Relaxed structures from a DFT study of the 180° domain wall on (100) in tetragonal PbTi0.833Hf0.167O3

They can include metastable forms and reference structures, such as a clean host or a free molecule. Learned potentials proposed many of the starting structures, and made any amorphous part.

The alloy with the wall at one place (Hf6O108Pb36Ti30), relaxed in r2SCAN+rVV10:
180
Lattice="8.3107 0 -0.0011 0 7.8478 -0.0006 -0.0044 -0.0026 35.3241" pbc="T T T"
O 8.27 1.896 1.863
Hf 1.992 1.995 1.934
O 4.219 1.955 1.888
Ti 6.096 2.064 1.931
O 6.288 3.915 1.926
O 0.065 5.88 1.944
Ti 1.885 5.926 1.911
O 4.233 5.854 1.95
Ti 6.036 5.96 1.939
O 6.264 7.819 1.915
O 2.161 4.006 2.024
O 2.189 7.782 2.011
Pb 7.951 0.022 3.824
O 6.344 1.937 3.836
Pb 7.967 4.04 3.859
O 6.362 5.873 3.884
O 2.167 1.94 4.001
Pb 3.788 4.048 3.956
O 2.209 5.892 3.957
Pb 3.779 7.829 3.971
O 6.408 3.992 5.85
O 0.097 5.88 5.844
O 0.09 1.963 5.919
Ti 1.903 1.984 5.892
O 4.111 1.955 5.938
Hf 6.066 1.974 5.886
O 2.172 3.936 5.923
Ti 1.856 5.906 5.882
O 4.262 5.888 5.863
Ti 6.049 5.9 5.875
O 2.17 7.84 5.94
O 6.405 7.792 5.86
Pb 8.021 0.031 7.85
O 6.394 5.884 7.788
Pb 3.729 0.027 7.853
O 2.165 1.967 7.894
O 6.4 1.967 7.926
Pb 3.727 3.933 7.859
Pb 8.021 3.932 7.853
O 2.161 5.881 7.856
O 2.171 0.008 9.827
Ti 1.872 1.973 9.838
O 4.256 1.966 9.834
Ti 6.033 1.97 9.842
O 2.171 3.924 9.831
O 0.096 5.888 9.811
Ti 1.904 5.897 9.82
O 4.112 5.886 9.831
Hf 6.068 5.894 9.822
O 6.41 0.068 9.855
O 0.113 1.966 9.867
O 6.41 3.867 9.86
Pb 3.759 0.013 11.765
Pb 7.978 0.045 11.823
O 2.217 1.963 11.791
O 6.373 1.96 11.822
Pb 3.76 3.943 11.762
Pb 7.977 3.912 11.827
O 2.171 5.89 11.781
O 6.407 5.889 11.865
O 2.211 0.011 13.721
O 0.111 1.96 13.743
Ti 1.883 1.981 13.749
Ti 6.041 1.983 13.734
O 2.214 3.923 13.717
Ti 1.876 5.904 13.724
O 4.269 5.889 13.721
O 6.369 0.007 13.781
O 4.265 1.964 13.768
O 6.361 3.92 13.773
O 0.11 5.887 13.782
Ti 6.036 5.905 13.763
Pb 3.831 0.091 15.637
Pb 3.833 3.934 15.635
O 2.253 5.877 15.621
Pb 7.922 0.059 15.692
O 6.379 1.948 15.695
O 2.219 1.962 15.679
Pb 7.912 3.977 15.713
O 6.335 5.866 15.716
O 2.216 0.08 17.644
Ti 6.05 2.042 17.649
O 2.217 3.865 17.638
O 6.294 3.903 17.646
O 6.305 7.831 17.621
O 4.25 1.935 17.677
O 0.096 1.952 17.687
Ti 1.902 2.016 17.655
O 8.279 5.825 17.72
Hf 1.98 5.92 17.657
O 4.235 5.878 17.736
Ti 6.103 5.991 17.678
Pb 4.055 0.259 19.583
O 2.065 1.869 19.634
O 6.24 1.88 19.559
Pb 8.199 4.189 19.587
O 6.201 5.793 19.643
Pb 0.04 0.279 19.654
Pb 4.188 4.185 19.663
O 2.035 5.804 19.709
O 4.027 1.952 21.546
O 8.29 1.895 21.556
Hf 6.274 1.993 21.607
Ti 2.159 2.062 21.588
O 6.051 4.001 21.639
O 4.006 5.852 21.606
Ti 6.365 5.935 21.605
O 8.17 5.873 21.589
Ti 2.203 5.962 21.61
O 1.971 7.825 21.639
O 6.046 7.785 21.645
O 1.956 3.902 21.656
Pb 0.341 0.059 23.535
O 1.918 1.942 23.571
Pb 0.332 3.971 23.558
Pb 4.42 4.031 23.607
O 1.874 5.862 23.569
O 6.028 5.883 23.594
Pb 4.423 7.837 23.608
O 6.017 1.947 23.654
O 1.888 0.004 25.505
Ti 2.229 1.977 25.517
Ti 6.352 1.978 25.539
O 8.13 1.957 25.544
O 1.878 3.915 25.5
Ti 2.196 5.906 25.509
O 3.976 5.882 25.503
Ti 6.383 5.901 25.516
O 8.145 5.88 25.494
O 3.992 1.96 25.555
O 6.041 3.93 25.56
O 6.034 7.843 25.564
Pb 0.266 0.07 27.422
Pb 0.269 3.89 27.423
O 1.849 5.878 27.4
Pb 4.483 0.01 27.484
O 1.865 1.958 27.464
O 6.028 1.956 27.5
Pb 4.483 3.949 27.488
O 6.063 5.883 27.483
O 6.055 0.001 29.447
O 1.841 0.07 29.438
Ti 2.209 1.971 29.43
O 3.984 1.962 29.446
Ti 6.363 1.978 29.438
O 8.124 1.954 29.433
O 1.836 3.86 29.427
O 6.06 3.918 29.443
Hf 2.151 5.895 29.438
Ti 6.353 5.902 29.427
O 8.148 5.885 29.439
O 4.114 5.871 29.461
Pb 4.468 3.993 31.349
Pb 4.475 0.032 31.361
Pb 0.268 0.101 31.433
O 6.032 1.948 31.39
O 1.86 1.959 31.39
Pb 0.277 3.927 31.437
O 6.065 5.867 31.407
O 1.845 5.85 31.471
Ti 2.224 2.028 33.337
Ti 6.305 2.042 33.338
O 6.063 3.917 33.348
Ti 6.341 5.952 33.346
O 1.919 7.839 33.311
O 6.059 7.83 33.334
O 8.115 1.945 33.353
O 4.024 1.952 33.368
O 1.888 3.904 33.354
O 3.995 5.866 33.39
O 8.141 5.856 33.413
Ti 2.187 5.978 33.377
O 1.972 1.89 35.221
Pb 0.048 4.135 35.224
Pb 4.291 0.179 35.277
Pb 8.24 0.259 35.29
O 6.146 1.867 35.274
Pb 4.237 4.156 35.268
O 1.994 5.815 35.318
O 6.124 5.821 35.294

The alloy with the wall at one place (Hf6O108Pb36Ti30), relaxed in r2SCAN+rVV10:
180
Lattice="8.3107 0 0.0009 0 7.8478 -0.0004 0.004 -0.0019 35.3247" pbc="T T T"
Pb 4.05 0.294 0.027
O 2.023 1.887 0.01
Pb 8.212 4.199 0.04
O 6.198 5.809 0.02
O 2.051 5.817 0.085
O 4.109 1.91 1.934
O 0.062 1.967 1.923
Hf 6.125 2.008 1.983
Ti 1.929 2.076 1.963
O 2.132 3.917 2.035
O 6.349 4.016 2.015
O 0.082 5.868 1.983
O 4.229 5.889 1.967
Ti 6.033 5.95 1.979
Ti 1.886 5.977 1.984
O 2.116 7.84 2.014
O 6.354 7.8 2.022
Pb 3.747 0.072 3.91
O 2.171 1.955 3.948
Pb 3.756 3.984 3.932
O 2.215 5.881 3.946
Pb 7.977 0.002 3.983
O 6.382 1.963 4.03
Pb 7.979 4.043 3.982
O 6.372 5.9 3.97
O 2.202 0.019 5.885
O 6.364 0.011 5.942
O 0.097 1.978 5.931
Ti 1.86 1.989 5.892
O 4.271 1.975 5.922
Ti 6.049 1.988 5.914
O 2.211 3.93 5.873
O 6.361 3.946 5.936
O 0.113 5.899 5.879
Ti 1.893 5.917 5.884
O 4.255 5.894 5.871
Ti 6.017 5.913 5.891
Pb 3.821 0.071 7.797
O 2.225 1.981 7.84
Pb 3.823 3.891 7.795
O 2.241 5.891 7.776
Pb 7.918 0.01 7.863
O 6.374 1.982 7.876
Pb 7.917 3.949 7.86
O 6.339 5.901 7.859
O 6.343 0.022 9.818
O 2.253 0.081 9.801
O 0.107 1.98 9.822
Ti 1.882 1.973 9.805
O 4.277 1.983 9.81
Ti 6.037 1.968 9.813
O 2.252 3.871 9.819
O 6.345 3.939 9.824
Hf 1.94 5.896 9.813
O 4.254 5.903 9.816
Ti 6.048 5.892 9.802
O 8.288 5.912 9.838
Pb 7.926 3.912 11.735
Pb 7.933 7.799 11.724
Pb 3.815 0.017 11.81
O 2.232 1.98 11.767
O 6.37 1.991 11.766
Pb 3.822 3.844 11.807
O 2.248 5.938 11.847
O 6.337 5.922 11.784
O 2.205 0.036 13.731
O 6.341 0.024 13.726
Ti 1.867 1.914 13.711
Ti 6.098 1.9 13.714
O 0.068 1.988 13.744
O 4.288 1.995 13.732
O 2.175 3.949 13.688
O 6.344 3.958 13.711
Ti 6.061 5.838 13.722
Ti 1.904 5.813 13.752
O 0.097 5.922 13.765
O 4.262 5.933 13.791
O 2.128 2.053 15.597
O 6.264 2.076 15.65
Pb 8.165 7.639 15.644
Pb 4.04 7.662 15.596
Pb 4.16 3.688 15.662
Pb 8.112 3.769 15.652
O 2.104 5.975 15.694
O 6.287 5.967 15.67
O 6.124 0.032 17.624
Ti 6.315 1.883 17.63
Hf 2.108 1.952 17.634
O 8.193 1.99 17.591
O 4.141 2.05 17.565
O 6.149 3.974 17.619
Ti 6.375 5.835 17.64
Ti 2.217 5.869 17.611
O 4.037 5.914 17.646
O 1.912 4.013 17.711
O 8.178 5.94 17.653
O 1.942 7.788 17.723
O 6.066 2.006 19.536
Pb 4.46 3.924 19.522
O 6.049 5.924 19.585
Pb 4.444 7.756 19.557
O 1.935 2.007 19.701
Pb 0.321 3.966 19.669
O 1.891 5.902 19.657
Pb 0.312 7.746 19.653
O 4.003 5.915 21.545
O 1.928 0.011 21.624
Ti 2.197 1.963 21.592
O 4.01 1.983 21.621
Hf 6.345 1.973 21.586
O 8.299 1.991 21.638
O 1.93 3.954 21.642
O 6.005 4.002 21.557
Ti 2.244 5.89 21.582
Ti 6.361 5.894 21.574
O 8.149 5.906 21.564
O 6.003 7.803 21.554
Pb 4.389 3.919 23.548
O 6.016 5.905 23.488
Pb 0.372 0.017 23.557
Pb 4.389 0.018 23.551
O 1.934 1.978 23.595
O 6.01 1.983 23.626
Pb 0.371 3.923 23.553
O 1.938 5.913 23.557
O 1.927 0.022 25.532
Ti 2.227 1.979 25.538
Ti 6.376 1.978 25.542
O 8.153 1.978 25.536
O 1.928 3.938 25.527
Ti 2.195 5.902 25.519
O 4.002 5.903 25.512
Hf 6.341 5.902 25.521
O 8.297 5.906 25.533
O 5.999 0.079 25.556
O 3.985 1.98 25.568
O 6 3.878 25.561
Pb 0.338 0.02 27.462
Pb 4.431 0.053 27.523
O 1.881 1.98 27.492
O 6.036 1.973 27.523
Pb 4.431 3.919 27.527
Pb 0.338 3.95 27.463
O 1.926 5.901 27.481
O 6.001 5.902 27.565
O 1.886 0.024 29.421
Ti 2.215 1.991 29.449
O 3.987 1.972 29.444
Ti 6.366 1.993 29.434
O 1.883 3.935 29.419
Ti 2.222 5.914 29.424
O 8.139 5.901 29.423
O 6.039 0.019 29.483
O 8.142 1.977 29.47
O 6.046 3.932 29.474
O 3.988 5.899 29.483
Ti 6.372 5.915 29.463
Pb 0.267 0.101 31.335
Pb 0.264 3.944 31.334
O 1.844 5.891 31.321
Pb 4.486 0.069 31.394
O 1.878 1.974 31.379
O 6.028 1.961 31.397
Pb 4.496 3.987 31.414
O 6.072 5.878 31.417
O 1.88 0.092 33.347
Ti 6.358 2.053 33.349
O 1.88 3.877 33.337
O 6.112 3.915 33.349
O 6.102 7.843 33.322
O 8.158 1.949 33.379
Ti 2.193 2.028 33.355
O 4 1.963 33.388
O 4.128 5.838 33.423
Hf 2.116 5.932 33.357
O 8.172 5.89 33.438
Ti 6.305 6.002 33.377
Pb 0.038 0.271 35.283
O 6.162 1.893 35.26
Pb 4.207 4.2 35.284

The alloy with the wall at one place (Hf6O108Pb36Ti30), relaxed in r2SCAN+rVV10:
180
Lattice="8.3107 0 0 0 7.8478 0 0.0078 -0.0038 35.3247" pbc="T T T"
O 2.035 1.882 0.001
O 6.21 5.801 0.013
Pb 4.041 0.281 0.052
Pb 8.208 4.192 0.054
O 2.076 5.806 0.082
O 4.117 1.908 1.921
O 0.071 1.96 1.915
Hf 6.131 2.005 1.984
Ti 1.937 2.074 1.973
O 2.141 3.913 2.027
O 6.362 4.011 2.003
O 0.089 5.866 1.969
O 4.241 5.882 1.959
Ti 6.046 5.947 1.988
Ti 1.892 5.975 1.986
O 2.132 7.835 1.995
O 6.362 7.796 2.008
Pb 3.75 0.071 3.927
O 2.175 1.945 3.937
Pb 3.76 3.99 3.946
O 2.22 5.879 3.937
Pb 7.976 0.007 4.002
O 6.385 1.953 4.027
Pb 7.981 4.045 4
O 6.374 5.892 3.965
O 2.195 0.013 5.874
O 6.369 0.002 5.931
O 0.093 1.963 5.929
Ti 1.859 1.997 5.898
O 4.267 1.965 5.92
Ti 6.046 2.001 5.918
O 2.207 3.925 5.853
O 6.356 3.938 5.926
O 0.11 5.888 5.878
Ti 1.893 5.925 5.888
O 4.251 5.889 5.866
Ti 6.013 5.921 5.901
Pb 3.817 0.13 7.825
O 2.211 1.974 7.823
Pb 3.811 3.918 7.818
O 2.224 5.867 7.768
Pb 7.926 0.065 7.861
O 6.365 1.946 7.867
Pb 7.917 3.999 7.885
O 6.328 5.878 7.858
O 2.173 0.088 9.76
O 4.251 1.934 9.814
O 0.052 1.958 9.835
Ti 1.864 2.011 9.824
Ti 6.059 2.046 9.82
O 2.193 3.864 9.771
O 6.262 3.908 9.805
Hf 1.981 5.925 9.819
Ti 6.093 5.989 9.813
O 6.286 7.837 9.806
O 8.265 5.832 9.856
O 4.222 5.883 9.867
Pb 0.042 0.232 11.834
Pb 4.197 0.263 11.774
O 2.006 1.891 11.765
O 6.145 1.905 11.773
Pb 4.28 4.119 11.8
Pb 8.247 4.189 11.792
O 6.165 5.796 11.785
O 1.97 5.824 11.857
O 6.082 0.002 13.725
O 8.152 1.945 13.659
O 4.006 1.956 13.683
Ti 6.347 2.039 13.722
Ti 2.195 2.065 13.695
O 6.07 3.915 13.73
O 4.032 5.881 13.699
O 8.125 5.873 13.726
Ti 2.231 5.967 13.739
Ti 6.314 5.983 13.732
O 1.902 7.837 13.733
O 1.923 3.926 13.764
Pb 0.276 0.027 15.63
O 1.844 1.94 15.606
Pb 0.269 4.028 15.634
Pb 4.476 0.082 15.715
O 6.076 1.953 15.654
Pb 4.485 3.968 15.705
O 1.871 5.888 15.693
O 6.041 5.879 15.681
O 6.06 -0.002 17.616
Hf 2.153 1.981 17.641
O 4.113 1.957 17.58
Ti 6.357 1.988 17.634
O 8.155 1.97 17.638
O 6.056 3.94 17.615
Ti 2.195 5.904 17.636
O 3.976 5.895 17.649
Ti 6.384 5.911 17.64
O 8.142 5.89 17.65
O 1.844 4.004 17.66
O 1.841 7.793 17.668
O 6.045 1.968 19.539
Pb 4.457 3.987 19.558
O 1.871 5.893 19.634
O 6.029 5.892 19.576
Pb 4.457 7.828 19.551
O 1.904 1.97 19.692
Pb 0.297 3.995 19.684
Pb 0.3 7.817 19.684
O 5.993 3.996 21.54
O 3.987 5.893 21.545
O 5.994 7.795 21.543
O 1.911 -0.001 21.614
Ti 2.187 1.976 21.599
O 3.995 1.971 21.616
Hf 6.328 1.973 21.593
O 8.282 1.97 21.629
O 1.911 3.943 21.615
Ti 2.232 5.899 21.585
Ti 6.349 5.898 21.579
O 8.134 5.894 21.56
O 1.928 5.895 23.544
O 6.008 5.893 23.485
Pb 0.36 0.019 23.564
Pb 4.376 0.025 23.574
O 1.924 1.97 23.584
O 5.997 1.972 23.626
Pb 0.36 3.932 23.566
Pb 4.375 3.926 23.574
O 1.921 0.013 25.515
O 5.992 0.071 25.546
Ti 2.217 1.974 25.542
Ti 6.371 1.972 25.547
O 8.148 1.97 25.527
O 1.921 3.929 25.514
Ti 2.187 5.898 25.526
O 3.995 5.894 25.498
Hf 6.336 5.896 25.524
O 8.292 5.893 25.519
O 3.976 1.97 25.557
O 5.992 3.871 25.55
Pb 0.335 0.018 27.478
Pb 4.43 0.046 27.541
O 1.876 1.969 27.483
O 6.034 1.964 27.516
Pb 0.334 3.942 27.477
Pb 4.431 3.914 27.544
O 1.924 5.892 27.471
O 5.998 5.892 27.562
O 1.888 0.014 29.407
O 3.988 1.963 29.435
Ti 6.369 1.986 29.439
O 1.885 3.926 29.407
Ti 2.22 5.907 29.427
O 8.144 5.893 29.411
O 6.04 0.01 29.471
Ti 2.216 1.984 29.456
O 8.145 1.966 29.459
O 6.049 3.923 29.464
O 3.987 5.89 29.475
Ti 6.377 5.908 29.467
O 1.849 5.882 31.317
Pb 0.27 0.099 31.356
Pb 4.492 0.059 31.407
O 6.035 1.949 31.389
O 1.884 1.964 31.37
Pb 0.269 3.933 31.354
Pb 4.501 3.983 31.428
O 6.079 5.87 31.409
O 1.895 0.083 33.332
O 1.89 3.867 33.319
O 6.128 3.906 33.333
O 6.113 7.833 33.313
O 8.165 1.935 33.362
Ti 2.208 2.018 33.366
O 4.014 1.956 33.381
Ti 6.364 2.045 33.351
O 4.137 5.824 33.411
Hf 2.124 5.923 33.358
O 8.183 5.882 33.429
Ti 6.314 5.993 33.385
Pb 0.037 0.268 35.298
O 6.192 1.885 35.258
Pb 4.202 4.202 35.308

The alloy with the wall at one place (Hf6O108Pb36Ti30), relaxed in r2SCAN+rVV10:
180
Lattice="8.3107 0 0 0 7.8478 0 0.0078 -0.0038 35.3247" pbc="T T T"
Pb 4.052 0.302 0.033
O 2.027 1.897 0.008
Pb 8.212 4.208 0.047
O 6.201 5.819 0.018
O 2.059 5.824 0.084
O 4.112 1.92 1.931
O 0.066 1.977 1.919
O 2.121 0.002 2.01
Hf 6.128 2.018 1.984
Ti 1.933 2.086 1.966
O 2.136 3.926 2.034
O 6.353 4.025 2.009
O 0.086 5.877 1.978
O 4.234 5.897 1.966
Ti 1.889 5.988 1.985
Ti 6.038 5.96 1.983
O 6.358 7.809 2.02
Pb 3.75 0.082 3.914
O 2.174 1.963 3.946
Pb 3.759 3.995 3.937
O 2.218 5.89 3.944
Pb 7.978 0.013 3.99
O 6.386 1.973 4.029
Pb 7.982 4.052 3.989
O 6.375 5.907 3.968
O 2.204 0.027 5.882
O 6.366 0.02 5.937
O 0.101 1.986 5.929
Ti 1.863 1.999 5.894
O 4.272 1.982 5.919
Ti 6.05 2 5.916
O 2.213 3.939 5.872
O 6.362 3.954 5.934
O 0.115 5.907 5.878
Ti 1.896 5.928 5.885
O 4.256 5.903 5.868
Ti 6.019 5.923 5.894
Pb 3.826 0.083 7.802
O 2.228 1.987 7.839
Pb 3.826 3.909 7.801
O 2.244 5.9 7.776
Pb 7.919 0.024 7.868
O 6.372 1.985 7.875
Pb 7.918 3.965 7.869
O 6.336 5.909 7.856
O 6.342 0.029 9.82
O 2.254 0.09 9.805
O 0.109 1.988 9.815
Ti 1.883 1.986 9.802
O 4.278 1.985 9.809
Ti 6.038 1.987 9.816
O 2.255 3.881 9.813
O 6.342 3.944 9.82
Hf 1.933 5.91 9.813
O 4.257 5.91 9.813
Ti 6.053 5.911 9.805
O 8.285 5.909 9.82
Pb 7.926 0.014 11.746
Pb 7.926 3.946 11.747
Pb 3.827 0.058 11.806
O 2.233 1.983 11.766
O 6.377 1.991 11.766
Pb 3.827 3.902 11.804
O 2.249 5.915 11.846
O 6.338 5.912 11.783
O 2.224 0.023 13.728
O 6.372 0.026 13.721
O 0.1 1.988 13.711
Ti 1.868 1.975 13.697
O 4.292 1.987 13.692
Ti 6.064 1.974 13.725
O 2.222 3.948 13.717
O 6.367 3.952 13.726
O 0.1 5.918 13.738
Ti 1.871 5.897 13.744
Ti 6.059 5.897 13.719
O 4.287 5.913 13.772
O 2.239 2 15.597
Pb 3.825 3.95 15.625
Pb 3.828 7.784 15.624
O 6.365 1.999 15.66
Pb 7.93 3.905 15.685
O 2.23 5.91 15.679
O 6.379 5.939 15.679
Pb 7.932 7.819 15.667
O 6.321 0.041 17.617
Hf 1.996 1.946 17.638
Ti 6.09 1.903 17.63
O 2.216 4.014 17.624
O 6.318 3.976 17.591
Ti 6.067 5.831 17.645
O 2.218 7.789 17.627
O 4.242 2.011 17.659
O 8.3 2.037 17.701
O 0.086 5.939 17.663
Ti 1.902 5.872 17.65
O 4.265 5.919 17.697
O 6.206 2.098 19.544
Pb 8.23 3.707 19.558
Pb 4.135 3.767 19.634
O 2.021 5.976 19.623
O 6.26 5.98 19.586
Pb 4.143 7.588 19.626
Pb 8.247 7.593 19.578
O 2.095 2.101 19.688
O 3.995 5.925 21.5
O 1.982 0.049 21.629
Ti 2.148 1.905 21.579
Hf 6.298 1.946 21.601
O 4.031 2.034 21.595
O 8.302 2.038 21.552
O 6.055 4.013 21.574
Ti 2.182 5.832 21.558
Ti 6.379 5.871 21.581
O 8.194 5.953 21.577
O 6.034 7.796 21.562
O 1.98 3.983 21.672
Pb 0.367 3.893 23.543
O 6.01 5.923 23.491
O 1.918 2.006 23.588
O 6.028 2.002 23.636
Pb 4.367 3.883 23.559
O 1.943 5.956 23.555
Pb 0.368 7.815 23.575
Pb 4.368 7.799 23.552
O 1.924 0.038 25.531
Ti 2.219 1.974 25.532
O 3.978 1.995 25.549
Ti 6.375 1.979 25.544
O 8.154 1.99 25.543
O 1.922 3.955 25.516
Ti 2.189 5.893 25.52
O 4 5.919 25.5
Hf 6.336 5.902 25.524
O 8.294 5.935 25.509
O 5.992 0.084 25.556
O 5.999 3.884 25.572
Pb 0.338 0.026 27.467
Pb 4.431 0.054 27.527
O 1.882 1.999 27.488
O 6.026 1.977 27.525
Pb 0.337 3.944 27.473
Pb 4.433 3.916 27.534
O 1.922 5.912 27.476
O 5.999 5.914 27.566
O 1.886 0.034 29.415
O 3.986 1.982 29.446
Ti 6.365 1.999 29.437
O 1.88 3.945 29.417
Ti 2.22 5.921 29.424
O 8.139 5.91 29.421
O 6.038 0.027 29.484
Ti 2.215 1.997 29.452
O 8.142 1.987 29.462
O 6.045 3.94 29.469
O 3.985 5.907 29.481
Ti 6.373 5.922 29.465
Pb 0.268 0.11 31.342
Pb 0.266 3.952 31.341
O 1.845 5.903 31.32
Pb 4.487 0.076 31.398
O 1.877 1.982 31.377
O 6.031 1.97 31.396
Pb 4.496 3.996 31.419
O 6.073 5.884 31.416
O 6.106 0.003 33.318
O 1.883 0.1 33.343
O 1.884 3.885 33.33
O 6.115 3.923 33.347
Ti 2.197 2.036 33.359
O 4.003 1.971 33.386
O 8.16 1.956 33.376
Ti 6.36 2.062 33.35
O 4.131 5.846 33.42
Hf 2.119 5.941 33.358
O 8.175 5.898 33.434
Ti 6.308 6.01 33.38
Pb 0.04 0.28 35.29
O 6.172 1.897 35.26
Pb 4.21 4.212 35.292

The alloy with the wall at one place (Hf6O108Pb36Ti30), relaxed in r2SCAN+rVV10:
180
Lattice="8.3107 0 0 0 7.8478 0 0.0078 -0.0038 35.3247" pbc="T T T"
Pb 4.057 0.285 0.041
O 2.034 1.88 0.009
O 6.21 5.801 0.021
Pb 8.209 4.195 0.057
O 2.069 5.81 0.087
O 4.116 1.908 1.932
O 0.071 1.961 1.92
Hf 6.131 2.005 1.989
Ti 1.939 2.073 1.972
O 2.14 3.912 2.033
O 6.361 4.011 2.011
O 0.09 5.866 1.977
O 4.24 5.883 1.967
Ti 6.045 5.947 1.989
Ti 1.893 5.975 1.989
O 2.128 7.835 2.011
O 6.363 7.796 2.016
Pb 3.754 0.068 3.922
O 2.177 1.95 3.946
Pb 3.764 3.982 3.944
O 2.221 5.876 3.945
Pb 7.982 0.002 3.999
O 6.39 1.958 4.031
Pb 7.985 4.037 3.998
O 6.379 5.896 3.968
O 2.206 0.014 5.881
O 6.367 0.006 5.936
O 0.103 1.973 5.929
Ti 1.866 1.987 5.898
O 4.272 1.969 5.917
Ti 6.049 1.987 5.919
O 2.215 3.926 5.872
O 6.363 3.941 5.93
O 0.117 5.894 5.877
Ti 1.897 5.915 5.887
O 4.257 5.89 5.867
Ti 6.02 5.911 5.898
Pb 3.827 0.071 7.809
O 2.229 1.973 7.839
Pb 3.826 3.897 7.808
O 2.244 5.888 7.776
Pb 7.917 0.013 7.874
O 6.369 1.973 7.873
Pb 7.917 3.953 7.874
O 6.334 5.895 7.854
O 6.339 0.016 9.814
O 2.25 0.079 9.805
O 0.106 1.974 9.807
Ti 1.879 1.975 9.804
O 4.274 1.972 9.812
Ti 6.035 1.976 9.818
O 2.251 3.869 9.808
O 6.337 3.931 9.816
Hf 1.93 5.899 9.813
O 4.253 5.897 9.812
Ti 6.05 5.9 9.807
O 8.282 5.895 9.816
Pb 7.921 0.007 11.753
Pb 3.825 0.053 11.808
O 2.22 1.973 11.767
O 6.377 1.971 11.76
Pb 3.824 3.899 11.808
Pb 7.922 3.945 11.752
O 2.244 5.897 11.846
O 6.335 5.899 11.776
O 2.218 0.011 13.726
O 6.356 0.011 13.714
O 0.096 1.973 13.714
Ti 1.863 1.975 13.697
O 4.28 1.974 13.678
Ti 6.054 1.976 13.72
O 2.218 3.936 13.728
O 6.358 3.936 13.71
O 0.098 5.897 13.722
Ti 1.866 5.901 13.741
Ti 6.05 5.9 13.72
O 4.279 5.896 13.764
O 2.25 1.97 15.604
O 6.334 1.975 15.644
Pb 3.828 3.967 15.621
Pb 3.828 7.843 15.625
Pb 7.919 0.026 15.686
Pb 7.918 3.936 15.682
O 2.224 5.897 15.685
O 6.369 5.889 15.67
O 6.335 0 17.593
Hf 1.93 1.979 17.638
O 4.25 1.971 17.64
Ti 6.055 1.987 17.631
O 8.286 1.961 17.595
O 6.343 3.942 17.608
O 0.12 5.9 17.639
Ti 1.899 5.906 17.622
Ti 6.023 5.91 17.629
O 2.253 4.003 17.66
O 4.259 5.886 17.664
O 2.261 7.794 17.661
O 6.339 1.95 19.529
O 6.38 5.896 19.546
Pb 7.926 7.843 19.546
Pb 3.837 4.043 19.625
Pb 7.936 4.03 19.551
O 2.216 5.883 19.629
Pb 3.828 0.019 19.658
O 2.214 1.946 19.693
O 6.355 4.008 21.459
O 6.333 7.788 21.478
O 0.086 1.942 21.628
Ti 1.94 2.048 21.582
Hf 6.156 2.002 21.609
O 2.161 3.918 21.621
O 0.106 5.878 21.585
O 4.225 5.852 21.566
Ti 6.051 5.924 21.596
Ti 1.898 5.977 21.555
O 2.157 7.834 21.622
O 4.133 1.937 21.7
Pb 3.974 4.141 23.498
O 2.067 5.797 23.546
O 6.201 5.822 23.471
Pb 0.14 0.22 23.614
Pb 4.022 0.282 23.558
O 2.022 1.878 23.586
O 6.213 1.893 23.642
Pb 0.112 4.189 23.576
O 8.287 5.857 25.45
O 8.203 1.931 25.53
O 3.984 1.952 25.521
Ti 6.385 2 25.524
O 1.95 3.916 25.517
O 4.015 5.864 25.493
Hf 6.27 5.923 25.508
Ti 2.168 5.968 25.543
O 1.945 7.836 25.515
O 6.053 0.082 25.635
Ti 2.191 2.051 25.561
O 6.072 3.863 25.619
Pb 0.315 0.066 27.509
Pb 4.451 0.096 27.528
O 1.891 1.952 27.491
O 6.029 1.968 27.548
Pb 4.456 3.93 27.529
Pb 0.314 3.987 27.493
O 1.91 5.878 27.47
O 6.013 5.874 27.577
O 1.883 0.013 29.418
Ti 6.369 1.997 29.443
O 1.88 3.926 29.413
Ti 2.224 5.917 29.433
O 8.145 5.887 29.416
O 6.046 0.01 29.485
Ti 2.218 1.996 29.466
O 3.99 1.965 29.46
O 8.151 1.961 29.453
O 6.055 3.925 29.491
O 3.987 5.888 29.482
Ti 6.374 5.917 29.467
O 1.852 5.878 31.322
Pb 0.27 0.105 31.362
Pb 4.492 0.067 31.407
O 6.039 1.946 31.404
O 1.879 1.965 31.379
Pb 0.267 3.945 31.357
Pb 4.501 3.987 31.428
O 6.077 5.873 31.422
O 1.891 0.084 33.337
O 1.889 3.869 33.329
O 6.125 3.908 33.347
O 6.112 7.836 33.329
O 8.167 1.938 33.376
Ti 2.203 2.021 33.373
O 4.01 1.956 33.39
Ti 6.366 2.048 33.355
O 4.137 5.829 33.425
Hf 2.124 5.926 33.364
O 8.182 5.882 33.433
Ti 6.313 5.996 33.384
Pb 0.036 0.265 35.303
O 6.183 1.885 35.265
Pb 4.212 4.2 35.303
